Relaxed structures from a DFT study of an O vacancy in amorphous InGaZnO4 of low density (5.53 g/cm³)

They can include metastable forms and reference structures, such as a clean host or a free molecule. Learned potentials proposed many of the starting structures, and made any amorphous part.

A periodic cell (Ga24In24O95Zn24, charge +2), relaxed in HSE06:
167
Lattice="13.2654 0 0 0 13.2654 0 0 0 13.2654" pbc="T T T"
In 7.552 1.822 0.112
O 11.337 3.083 0.208
Ga 2.806 1.842 0.267
O 6.663 8.666 0.705
Zn 10.373 9.524 0.745
Zn 13.092 2.254 0.783
O 5.593 4.018 0.842
O 3.691 8.627 0.991
O 6.228 0.444 1.072
O 8.658 10.723 1.097
O 7.914 5.797 1.244
O 4.15 11.966 1.241
O 1.918 0.574 1.287
Zn 9.912 5.974 1.315
In 5.127 10.045 1.251
Ga 2.311 12.051 1.386
In 9.92 12.444 1.36
Zn 3.801 4.676 1.507
O 3.13 2.924 1.701
O 8.146 2.829 1.821
Ga 7.557 7.503 1.787
O 12.014 12.563 1.786
Zn 10.172 3.004 1.884
Ga 7.082 4.314 1.856
O 9.404 7.864 1.853
O 11.41 9.66 2.391
Ga 5.352 12.992 2.505
O 10.641 4.732 2.606
O 4.237 6.156 2.62
Zn 3.171 7.814 2.638
O 10.133 1.225 2.668
O 0.083 2.123 2.727
O 1.409 11.474 2.838
Zn 7.978 10.68 2.941
O 5.978 11.016 2.996
Zn 12.652 11.018 2.997
In 2.257 1.679 3.098
Ga 10.25 8.626 3.333
In 11.997 0.673 3.445
O 6.677 7.505 3.406
O 9.091 12.205 3.391
O 3.831 0.298 3.516
O 6.671 4.615 3.659
In 8.397 0.879 3.925
Ga 5.536 6.127 3.869
O 1.859 7.271 3.912
O 3.571 9.632 3.919
O 6.364 0.396 4.033
O 11.328 7.283 4.034
Ga 10.968 5.461 4.214
O 8.869 9.436 4.188
Ga 1.99 10.525 4.272
In 13.231 7.82 4.414
Zn 13.248 3.158 4.534
O 0.258 9.797 4.502
Ga 5.127 10.41 4.589
O 12.112 12.218 4.57
O 1.87 2.787 4.741
Ga 8.002 4.291 4.899
O 8.911 2.693 4.961
O 9.324 5.624 5.04
Zn 7.507 8.329 4.959
Zn 10.149 11.734 5.029
Ga 4.797 0.278 5.099
O 12.501 4.881 5.096
O 11.873 1.918 5.189
O 4.754 6.29 5.516
In 2.817 6.967 5.723
O 6.042 9.371 5.722
O 4.692 11.811 5.741
O 9.363 0.18 5.858
O 1.843 11.291 5.931
Ga 10.293 1.835 6.009
O 4.275 1.622 6.196
O 10.93 10.478 6.221
In 12.95 11.134 6.235
In 2.894 3.309 6.446
O 0.308 7.259 6.373
O 7.15 4.482 6.48
O 2.011 5.182 6.494
Ga 0.184 5.459 6.599
O 7.568 7.284 6.614
Ga 9.132 6.385 6.769
Zn 5.809 5.738 7.086
O 2.857 8.538 7.134
In 3.427 10.809 7.196
O 7.089 1.682 7.421
Ga 5.378 2.21 7.519
Zn 8.519 0.317 7.626
O 1.389 2.437 7.607
O 4.655 3.956 7.635
O 10.494 7.358 7.555
In 6.478 8.816 7.696
O 9.893 2.041 7.807
O 9.619 4.92 7.761
In 10.307 9.385 7.796
In 8.232 3.392 7.869
Zn 0.915 8.342 7.87
O 13.108 9.861 7.999
O 12.876 12.523 7.985
O 8.26 9.789 8.062
O 12.85 4.862 8.242
In 1.16 0.522 8.279
O 2.798 12.436 8.296
O 5.554 7.048 8.634
O 4.762 9.849 8.571
Ga 0.645 3.5 8.975
In 11.021 5.714 9.003
In 3.625 7.876 9.058
Ga 12.594 11.144 9.229
O 4.942 1.799 9.272
O 7.88 12.844 9.265
O 1.613 7.337 9.372
O 10.838 10.573 9.446
Zn 10.886 2.28 9.502
Zn 5.313 3.963 9.549
O 7.264 4.109 9.534
Zn 8.048 10.855 9.573
O 12.812 2.209 9.699
Zn 6.208 0.462 9.768
O 2.131 3.647 10.024
Ga 3.094 12.473 10.104
O 1.995 0.692 10.268
O 11.437 7.23 10.342
O 10.343 4.149 10.457
O 4.91 12.381 10.508
Zn 3.497 2.191 10.566
Zn 6.727 7.276 10.583
O 6.908 9.266 10.634
O 10.027 1.083 10.711
O 8.561 6.415 10.732
In 4.968 10.193 10.74
Ga 8.52 4.54 10.842
O 2.853 10.788 10.783
In 0.204 7.215 10.924
O 13.261 11.325 10.919
O 4.106 8.302 11.018
Ga 8.655 13.249 11.165
Zn 0.533 1.551 11.262
O 4.5 3.924 11.264
Zn 10.474 10.513 11.296
O 8.652 11.406 11.341
O 0.08 5.243 11.507
O 6.972 0.716 11.644
Ga 10.012 7.203 11.595
Ga 1.366 10.267 11.697
In 2.012 4.551 11.853
O 5.877 6.31 12.048
O 0.821 8.641 12.144
O 7.597 3.711 12.234
Zn 11.627 4.567 12.203
O 9.643 8.88 12.224
O 3.89 1.166 12.276
Zn 10.785 1.53 12.417
Ga 5.872 4.5 12.361
O 12.635 0.854 12.615
In 7.725 9.918 12.589
In 5.295 12.93 12.618
O 1.361 2.729 12.724
O 5.765 10.867 12.654
In 4.184 7.272 12.779
O 10.662 6.089 12.861
O 11.018 11.165 12.995
In 12.779 12.145 13.059
O 9.223 0.514 13.157
O 2.981 5.667 13.219
O 1.383 11.328 13.246

A periodic cell (Ga24In24O95Zn24, charge +2), relaxed in r2SCAN:
167
Lattice="13.2654 0 0 0 13.2654 0 0 0 13.2654" pbc="T T T"
In 7.65 1.752 0.09
O 2.946 5.749 0.099
O 11.45 3.065 0.232
Ga 2.941 1.912 0.297
O 6.702 8.599 0.725
Zn 10.374 9.437 0.738
Zn 13.228 2.104 0.782
O 5.579 4.278 0.859
O 8.678 10.651 1.03
O 6.358 0.381 1.128
O 1.993 0.591 1.218
O 3.551 8.805 1.195
In 5.188 10.015 1.249
Ga 2.334 12.034 1.248
O 4.194 11.983 1.212
O 8.064 5.746 1.284
In 9.969 12.373 1.262
Zn 10.028 6.006 1.453
Zn 3.8 4.799 1.604
O 12.069 12.561 1.677
O 3.238 2.97 1.758
Ga 7.118 4.298 1.847
Ga 7.6 7.448 1.814
O 8.16 2.782 1.853
Zn 10.227 3.019 1.897
O 9.435 7.874 1.911
O 11.377 9.702 2.393
Ga 5.373 12.984 2.538
O 10.174 1.222 2.579
O 0.159 2.112 2.72
O 10.757 4.695 2.678
O 1.42 11.499 2.729
Zn 3.251 7.893 2.846
O 4.195 6.187 2.854
Zn 7.98 10.653 2.868
Zn 12.699 11.01 2.852
O 5.996 11.023 3.01
In 2.308 1.675 3.097
O 9.076 12.207 3.257
In 12.028 0.679 3.352
Ga 10.27 8.657 3.395
O 6.758 7.447 3.455
O 3.856 0.298 3.575
O 6.707 4.555 3.687
In 8.388 0.914 3.767
Ga 5.614 6.086 3.964
O 3.597 9.67 3.988
O 6.38 0.405 4.054
O 1.893 7.26 4.068
O 11.351 7.297 4.07
O 8.857 9.483 4.216
Ga 2.023 10.599 4.188
Ga 11.004 5.464 4.299
O 0.303 9.805 4.413
O 12.047 12.202 4.441
In 13.261 7.811 4.529
Zn 0.001 3.155 4.586
Ga 5.156 10.483 4.634
O 1.897 2.855 4.71
O 8.944 2.665 4.91
Ga 8.035 4.251 4.941
Zn 10.06 11.684 4.909
Zn 7.532 8.327 5.017
O 11.893 1.88 5.133
O 9.334 5.625 5.055
Ga 4.844 0.37 5.172
O 12.553 4.899 5.181
O 9.303 0.121 5.747
O 4.899 6.194 5.651
O 5.988 9.317 5.703
In 2.997 6.944 5.787
O 1.841 11.452 5.802
O 4.724 11.875 5.805
Ga 10.289 1.749 5.925
In 12.923 11.17 6.004
O 10.909 10.449 6.103
O 4.427 1.789 6.239
In 2.897 3.318 6.431
O 7.412 4.596 6.626
O 2.026 5.253 6.611
O 0.05 7.347 6.565
Ga 0.196 5.529 6.695
O 7.551 7.31 6.697
Ga 9.012 6.207 6.844
O 2.793 8.554 7.118
In 3.33 10.832 7.163
Zn 5.914 5.683 7.29
Zn 8.449 0.29 7.516
O 7.134 1.788 7.507
O 1.312 2.464 7.537
O 10.284 7.389 7.631
Ga 5.428 2.382 7.727
In 6.37 8.83 7.708
In 10.103 9.427 7.654
O 10.01 1.833 7.753
O 4.536 4.066 7.757
O 9.901 4.821 7.759
Zn 0.832 8.611 7.763
O 0.047 10.329 7.819
O 8.113 9.955 7.916
In 8.466 3.329 8.056
O 2.639 12.384 8.344
In 1.14 0.604 8.443
O 12.946 5.008 8.405
O 12.54 12.924 8.429
O 4.671 9.886 8.594
O 5.396 7.103 8.661
Ga 0.633 3.51 8.972
In 11.043 5.959 9.022
Zn 11.317 1.138 9.084
O 4.856 1.546 9.227
In 3.424 7.98 9.191
Ga 12.513 11.208 9.197
O 7.955 12.838 9.225
O 7.326 4.226 9.44
Zn 3.774 4.727 9.427
O 10.815 10.473 9.357
Zn 8.05 10.854 9.543
O 1.409 8.606 9.586
O 12.916 2.145 9.719
Zn 6.292 0.444 9.752
O 2.194 3.496 9.953
Ga 3.156 12.452 10.109
O 2.661 6.197 10.156
O 2.105 0.669 10.394
O 11.787 7.336 10.405
O 6.94 9.239 10.548
O 4.967 12.383 10.538
O 10.185 0.974 10.619
Zn 3.71 2.136 10.622
Zn 6.113 7.39 10.577
In 0.594 7.077 10.738
In 5.044 10.245 10.741
O 9.667 5.71 10.757
O 2.952 10.78 10.859
O 13.196 11.091 10.907
Ga 8.05 4.845 10.954
Ga 8.772 13.178 11.133
O 4.372 8.258 11.171
Zn 10.514 10.344 11.234
Zn 0.683 1.636 11.313
O 4.345 4.018 11.289
O 8.723 11.315 11.3
Ga 1.396 10.114 11.53
O 7.076 0.607 11.627
O 0.225 5.19 11.55
O 6.683 5.96 11.634
Ga 10.483 7.085 11.747
In 2.224 4.587 11.819
O 7.499 3.545 12.243
O 1.301 8.412 12.25
O 9.715 8.702 12.194
Zn 10.906 1.58 12.302
Ga 5.806 4.44 12.316
O 4.126 1.281 12.368
In 7.77 9.785 12.534
O 12.723 0.83 12.564
Zn 12.114 4.69 12.741
O 5.86 10.828 12.669
In 5.388 12.899 12.653
O 1.477 2.774 12.752
In 3.187 7.676 12.785
O 11.053 11.043 12.938
In 12.808 12.08 12.935
O 9.363 0.507 13.065
O 1.407 11.232 13.142
O 11.162 6.268 13.218

A periodic cell (Ga24In24O95Zn24, charge +2), relaxed in HSE06:
167
Lattice="13.2654 0 0 0 13.2654 0 0 0 13.2654" pbc="T T T"
In 7.646 1.754 0.09
O 2.951 5.759 0.079
O 11.465 3.069 0.234
Ga 2.937 1.909 0.299
O 6.715 8.636 0.741
Zn 10.379 9.446 0.729
Zn 13.229 2.111 0.785
O 5.582 4.286 0.849
O 8.689 10.665 1.026
O 6.335 0.401 1.117
O 2.002 0.596 1.237
O 3.575 8.789 1.178
In 5.181 10.027 1.244
O 4.189 11.982 1.222
O 8.048 5.767 1.274
Ga 2.333 12.044 1.267
In 9.965 12.379 1.264
Zn 10.014 6.013 1.445
Zn 3.802 4.806 1.587
O 12.051 12.564 1.684
O 8.166 2.808 1.815
O 3.233 2.973 1.752
Ga 7.12 4.311 1.834
Ga 7.597 7.463 1.814
Zn 10.22 3.018 1.896
O 9.431 7.878 1.908
O 11.396 9.684 2.38
Ga 5.374 12.992 2.532
O 10.166 1.231 2.617
O 0.157 2.086 2.729
O 10.744 4.704 2.673
O 1.427 11.481 2.738
Zn 3.263 7.884 2.836
O 4.199 6.177 2.856
Zn 7.989 10.657 2.866
Zn 12.7 11.008 2.851
O 5.995 11.027 3
In 2.316 1.692 3.095
O 9.087 12.208 3.26
In 12.018 0.669 3.362
Ga 10.283 8.65 3.377
O 6.757 7.443 3.451
O 3.871 0.328 3.567
O 6.724 4.564 3.68
In 8.399 0.89 3.807
O 6.389 0.403 4.049
Ga 5.616 6.082 3.959
O 3.605 9.67 3.977
O 1.901 7.261 4.068
O 11.368 7.292 4.053
O 8.876 9.475 4.199
Ga 2.024 10.576 4.19
Ga 11.011 5.463 4.289
O 0.303 9.783 4.411
In 0.006 7.794 4.513
O 12.063 12.194 4.45
Zn 13.264 3.136 4.583
Ga 5.154 10.49 4.621
O 1.897 2.83 4.72
O 8.932 2.659 4.924
Ga 8.042 4.254 4.94
Zn 10.071 11.686 4.921
Zn 7.534 8.336 5.003
O 11.887 1.865 5.139
O 9.353 5.613 5.063
Ga 4.85 0.376 5.162
O 12.552 4.888 5.171
O 4.891 6.207 5.638
O 6.015 9.356 5.698
O 9.305 0.123 5.757
In 2.984 6.921 5.787
O 1.843 11.398 5.814
O 4.711 11.88 5.787
Ga 10.287 1.752 5.931
In 12.921 11.129 5.993
O 10.904 10.451 6.127
O 4.429 1.784 6.239
In 2.889 3.294 6.436
O 0.074 7.333 6.538
O 7.416 4.608 6.619
O 2.021 5.227 6.588
Ga 0.195 5.518 6.684
O 7.56 7.32 6.685
Ga 9.018 6.22 6.838
O 2.816 8.527 7.115
In 3.345 10.84 7.166
Zn 5.907 5.693 7.269
Zn 8.437 0.316 7.527
O 7.132 1.808 7.495
O 1.322 2.442 7.553
O 10.284 7.4 7.637
Ga 5.425 2.381 7.727
O 4.525 4.056 7.75
Zn 0.848 8.613 7.74
In 6.364 8.835 7.687
In 10.099 9.431 7.671
O 10.005 1.846 7.754
O 9.886 4.84 7.772
O 0.042 10.327 7.816
O 8.111 9.926 7.947
In 8.464 3.343 8.041
O 2.641 12.381 8.344
O 12.934 4.992 8.385
In 1.142 0.592 8.45
O 12.554 12.928 8.473
O 5.409 7.126 8.65
O 4.67 9.893 8.587
Ga 0.627 3.503 8.966
In 11.037 5.965 9.018
Zn 11.314 1.148 9.099
O 4.86 1.549 9.227
In 3.425 7.967 9.184
Ga 12.522 11.2 9.204
O 7.944 12.84 9.231
Zn 3.768 4.709 9.432
O 10.831 10.46 9.361
O 7.341 4.183 9.451
O 1.414 8.559 9.559
Zn 8.021 10.861 9.553
O 12.903 2.166 9.732
Zn 6.282 0.442 9.771
O 2.179 3.499 9.958
Ga 3.154 12.449 10.107
O 2.679 6.193 10.156
O 2.098 0.66 10.384
O 11.792 7.308 10.406
O 4.957 12.375 10.545
O 10.179 0.969 10.632
Zn 3.708 2.128 10.625
Zn 6.111 7.406 10.575
O 6.924 9.264 10.58
O 9.652 5.721 10.747
In 0.599 7.086 10.744
In 5.026 10.244 10.747
O 2.942 10.786 10.867
O 13.196 11.082 10.918
Ga 8.047 4.838 10.95
Ga 8.767 13.181 11.138
O 4.36 8.264 11.162
Zn 10.506 10.348 11.237
Zn 0.683 1.64 11.312
O 4.335 4.001 11.298
O 8.722 11.322 11.303
O 7.076 0.601 11.641
O 0.248 5.222 11.581
O 6.669 5.947 11.605
Ga 1.396 10.14 11.57
Ga 10.472 7.088 11.736
In 2.225 4.589 11.815
O 7.491 3.541 12.24
O 1.313 8.424 12.24
O 9.712 8.706 12.187
Zn 10.91 1.574 12.313
Ga 5.804 4.436 12.306
O 4.102 1.254 12.37
In 7.766 9.81 12.543
O 12.729 0.825 12.568
O 5.846 10.838 12.672
In 5.383 12.901 12.656
O 1.483 2.776 12.75
Zn 12.123 4.71 12.758
In 3.186 7.678 12.773
O 11.055 11.059 12.937
In 12.797 12.087 12.943
O 9.357 0.515 13.085
O 11.143 6.272 13.207
O 1.391 11.252 13.163

A periodic cell (Ga24In24O95Zn24, charge +2), relaxed in r2SCAN:
167
Lattice="13.2654 0 0 0 13.2654 0 0 0 13.2654" pbc="T T T"
In 7.634 1.732 0.13
O 1.414 11.186 0.059
O 11.384 3.011 0.212
Zn 13.187 2.143 0.735
Zn 10.384 9.533 0.708
O 5.568 4.341 0.814
O 6.666 8.629 0.783
O 3.525 8.718 1.02
O 6.212 0.493 1.077
O 8.035 5.797 1.133
O 8.691 10.733 1.099
O 1.983 0.493 1.247
Zn 10.015 5.992 1.264
Zn 3.713 4.688 1.397
O 4.212 11.927 1.351
In 10.025 12.398 1.396
O 3.245 2.84 1.472
In 5.102 9.976 1.461
Ga 2.364 11.959 1.491
Ga 7.134 4.342 1.725
O 8.212 2.862 1.775
Ga 7.601 7.454 1.785
O 9.45 7.863 1.78
O 12.123 12.551 1.829
Zn 10.24 3.018 1.892
O 11.265 9.862 2.409
Ga 5.407 12.996 2.546
O 10.203 1.229 2.642
O 10.739 4.764 2.552
O 0.166 2.166 2.669
O 4.01 6.049 2.702
Zn 3.273 7.836 2.684
O 1.463 11.153 2.865
In 2.372 1.708 2.961
Zn 8.07 10.697 2.961
O 6.168 11.155 3.039
Zn 12.738 10.948 3.062
Ga 10.231 8.638 3.271
In 12.099 0.719 3.42
O 6.637 7.401 3.359
O 9.218 12.197 3.441
O 3.917 0.356 3.571
O 6.714 4.587 3.556
O 3.916 9.815 3.586
Ga 5.471 6.018 3.769
In 8.485 0.878 3.935
O 6.45 0.5 4.044
Ga 11.075 5.545 4.141
O 11.311 7.383 4.076
O 2.053 8.053 4.11
O 8.819 9.362 4.177
Ga 2.026 9.973 4.219
Zn 0.099 3.2 4.472
O 1.993 2.848 4.627
Ga 5.242 10.56 4.606
O 12.232 12.313 4.624
O 0.077 9.796 4.654
Ga 8.074 4.287 4.786
O 9.017 2.706 4.932
Zn 7.394 8.307 4.892
O 9.402 5.608 4.984
Zn 10.321 11.787 5.024
Ga 4.907 0.389 5.145
O 12.513 4.856 5.082
O 11.995 1.958 5.166
O 4.712 6.23 5.425
In 12.138 8.459 5.647
In 2.784 7.034 5.703
O 5.985 9.357 5.749
O 2.098 10.981 5.844
O 4.884 11.923 5.832
O 9.493 0.199 5.908
Ga 10.415 1.877 5.987
O 11.047 10.38 6.138
O 4.398 1.741 6.249
In 13.237 11.284 6.187
In 2.997 3.368 6.366
O 7.218 4.462 6.371
O 2.027 5.207 6.418
Ga 0.2 5.474 6.536
O 0.335 7.279 6.494
Ga 9.258 6.505 6.632
O 7.6 7.274 6.571
Zn 5.906 5.761 6.836
O 10.629 7.687 7.046
O 2.924 8.485 7.234
In 3.619 10.796 7.243
O 7.177 1.756 7.465
O 1.493 2.417 7.536
Zn 8.555 0.37 7.615
Ga 5.466 2.314 7.66
O 4.728 4.042 7.71
In 6.489 8.721 7.697
O 10.02 2.184 7.775
In 8.35 3.494 7.806
O 9.648 5.184 7.835
In 10.202 9.57 7.831
O 13.113 9.813 7.897
Zn 1.039 8.364 7.963
O 13.086 12.504 7.97
O 8.192 9.822 8.116
In 1.466 0.464 8.174
O 12.894 4.81 8.18
O 5.521 6.866 8.501
O 2.968 12.333 8.463
O 4.861 9.725 8.636
Ga 0.723 3.468 8.899
In 3.683 7.769 9.079
O 4.893 1.599 9.239
In 11.147 5.421 9.172
Ga 12.708 11.098 9.179
O 7.967 12.851 9.25
Zn 5.517 4.881 9.316
O 10.9 10.689 9.424
Zn 10.923 2.202 9.507
O 7.325 4.087 9.468
O 1.641 7.317 9.464
Zn 7.935 10.876 9.623
O 12.816 2.332 9.737
Zn 6.266 0.42 9.769
O 2.235 3.841 9.858
O 2.031 0.802 10.166
Zn 3.49 2.347 10.248
O 11.386 7.198 10.245
Ga 3.285 12.625 10.372
O 5.143 12.219 10.463
O 10.258 4.065 10.566
O 10.108 0.989 10.698
O 6.938 9.098 10.736
In 5.024 10.109 10.799
Ga 8.392 4.48 10.915
In 0.148 7.134 10.904
Zn 6.565 7.187 10.894
O 2.976 10.82 10.89
O 0.032 11.111 10.91
O 8.437 6.352 11.027
O 5.505 5.558 11.113
O 4.283 8.117 11.052
Zn 0.504 1.444 11.182
Ga 8.698 13.203 11.162
Zn 10.485 10.552 11.271
O 8.627 11.353 11.349
O 0.02 5.141 11.402
Ga 9.996 7.169 11.609
O 7.016 0.643 11.658
Ga 1.471 10.27 11.719
In 1.982 4.387 11.84
O 3.992 3.173 11.978
O 3.626 0.412 12.145
O 1.215 8.47 12.084
O 7.418 3.54 12.213
O 9.704 8.882 12.187
Ga 5.585 4.131 12.269
Zn 11.632 4.488 12.257
Zn 10.822 1.473 12.418
O 12.646 0.756 12.562
O 1.337 2.569 12.645
In 3.103 7.615 12.655
In 7.727 9.858 12.657
In 5.396 12.771 12.666
O 10.86 6.154 12.845
O 5.761 10.73 12.756
O 11.069 11.161 12.973
In 12.862 12.092 13.142
O 9.291 0.436 13.153
O 2.753 5.695 13.191
Ga 2.95 1.74 13.262

A periodic cell (Ga24In24O95Zn24, charge +2), relaxed in HSE06:
167
Lattice="13.2654 0 0 0 13.2654 0 0 0 13.2654" pbc="T T T"
Ga 2.946 1.73 0.011
In 7.625 1.729 0.125
O 1.392 11.198 0.056
O 11.393 3.008 0.212
Zn 13.186 2.148 0.738
Zn 10.392 9.542 0.703
O 5.578 4.341 0.804
O 6.682 8.669 0.807
O 3.545 8.699 1.016
O 6.202 0.494 1.067
O 8.025 5.815 1.129
O 8.704 10.749 1.092
O 2 0.488 1.264
Zn 10.009 6.003 1.272
Zn 3.721 4.691 1.376
O 4.202 11.921 1.356
In 10.017 12.407 1.397
O 3.239 2.84 1.473
In 5.092 9.983 1.458
Ga 2.356 11.951 1.493
O 8.217 2.879 1.733
Ga 7.14 4.352 1.716
Ga 7.602 7.468 1.787
O 9.447 7.867 1.786
O 12.097 12.548 1.834
Zn 10.239 3.021 1.891
O 11.284 9.837 2.401
Ga 5.409 12.999 2.54
O 10.732 4.773 2.561
O 10.198 1.235 2.663
O 0.167 2.134 2.676
O 4.016 6.036 2.7
Zn 3.265 7.815 2.676
O 1.464 11.128 2.86
In 2.382 1.714 2.962
Zn 8.07 10.708 2.955
O 6.161 11.164 3.033
Zn 12.74 10.931 3.071
Ga 10.236 8.637 3.268
In 12.089 0.708 3.424
O 6.642 7.389 3.357
O 9.225 12.203 3.439
O 6.731 4.587 3.549
O 3.935 0.378 3.565
O 3.917 9.818 3.583
Ga 5.477 6.008 3.756
O 6.464 0.5 4.039
In 8.492 0.867 3.953
Ga 11.082 5.55 4.145
O 11.299 7.39 4.101
O 2.072 8.044 4.123
O 8.817 9.362 4.156
Ga 2.032 9.96 4.222
Zn 0.094 3.182 4.467
O 1.992 2.827 4.632
Ga 5.235 10.573 4.597
O 12.247 12.308 4.626
O 0.081 9.784 4.674
Ga 8.082 4.288 4.786
O 9.008 2.699 4.932
Zn 7.39 8.316 4.882
O 9.416 5.595 5
Zn 10.334 11.799 5.031
Ga 4.919 0.405 5.137
O 12.516 4.845 5.077
O 11.983 1.945 5.165
O 4.712 6.227 5.404
In 2.796 7.014 5.702
In 12.129 8.463 5.666
O 5.993 9.383 5.739
O 2.111 10.963 5.846
O 4.877 11.937 5.82
O 9.488 0.204 5.913
Ga 10.406 1.882 5.986
O 11.041 10.38 6.143
O 4.416 1.76 6.237
In 13.254 11.276 6.183
In 2.986 3.353 6.365
O 7.237 4.482 6.372
O 2.023 5.194 6.397
Ga 0.197 5.46 6.533
O 0.297 7.26 6.505
Ga 9.25 6.512 6.634
O 7.599 7.289 6.564
Zn 5.889 5.752 6.82
O 10.598 7.716 7.043
O 2.932 8.448 7.228
In 3.625 10.82 7.241
O 7.178 1.79 7.47
O 1.507 2.396 7.548
Zn 8.531 0.394 7.614
Ga 5.464 2.329 7.662
O 4.727 4.051 7.708
In 6.464 8.722 7.672
O 10.015 2.205 7.768
In 8.355 3.517 7.805
O 9.653 5.203 7.843
In 10.153 9.588 7.807
Zn 1.046 8.345 7.944
O 13.146 9.819 7.873
O 13.097 12.491 7.96
O 8.157 9.81 8.134
In 1.452 0.454 8.196
O 12.891 4.792 8.18
O 5.502 6.878 8.475
O 2.962 12.335 8.462
O 4.848 9.732 8.626
Ga 0.722 3.451 8.899
In 3.679 7.775 9.076
O 4.893 1.605 9.233
In 11.149 5.412 9.171
Ga 12.704 11.074 9.158
O 7.955 12.858 9.25
Zn 5.542 4.914 9.312
O 10.903 10.653 9.404
Zn 10.922 2.182 9.502
O 7.342 4.106 9.463
O 1.641 7.329 9.471
Zn 7.904 10.891 9.622
O 12.819 2.307 9.727
Zn 6.25 0.421 9.785
O 2.217 3.818 9.874
O 2.03 0.778 10.175
Zn 3.491 2.332 10.266
O 11.412 7.162 10.26
Ga 3.282 12.612 10.369
O 5.133 12.208 10.468
O 10.266 4.067 10.559
O 10.1 0.987 10.706
O 6.914 9.104 10.775
In 5.005 10.102 10.811
Ga 8.404 4.477 10.914
In 0.167 7.121 10.905
Zn 6.616 7.189 10.931
O 2.968 10.828 10.914
O 0.023 11.091 10.886
O 8.466 6.345 11.038
O 4.234 8.136 11.045
O 5.534 5.579 11.117
Zn 0.505 1.443 11.189
Ga 8.693 13.201 11.16
Zn 10.483 10.542 11.26
O 8.63 11.353 11.34
O 0.049 5.151 11.44
Ga 10.018 7.169 11.616
O 7.016 0.628 11.667
Ga 1.45 10.274 11.718
In 1.993 4.375 11.847
O 4.001 3.196 11.972
O 3.645 0.435 12.146
O 1.204 8.473 12.084
O 7.414 3.527 12.191
O 9.703 8.879 12.184
Ga 5.594 4.144 12.26
Zn 11.65 4.503 12.277
Zn 10.826 1.459 12.427
O 12.651 0.745 12.569
O 1.346 2.563 12.65
In 3.082 7.626 12.653
In 7.726 9.882 12.664
In 5.39 12.77 12.667
O 5.756 10.741 12.758
O 10.866 6.158 12.86
O 11.07 11.166 12.961
O 9.284 0.443 13.166
O 2.759 5.704 13.166
In 12.845 12.092 13.16
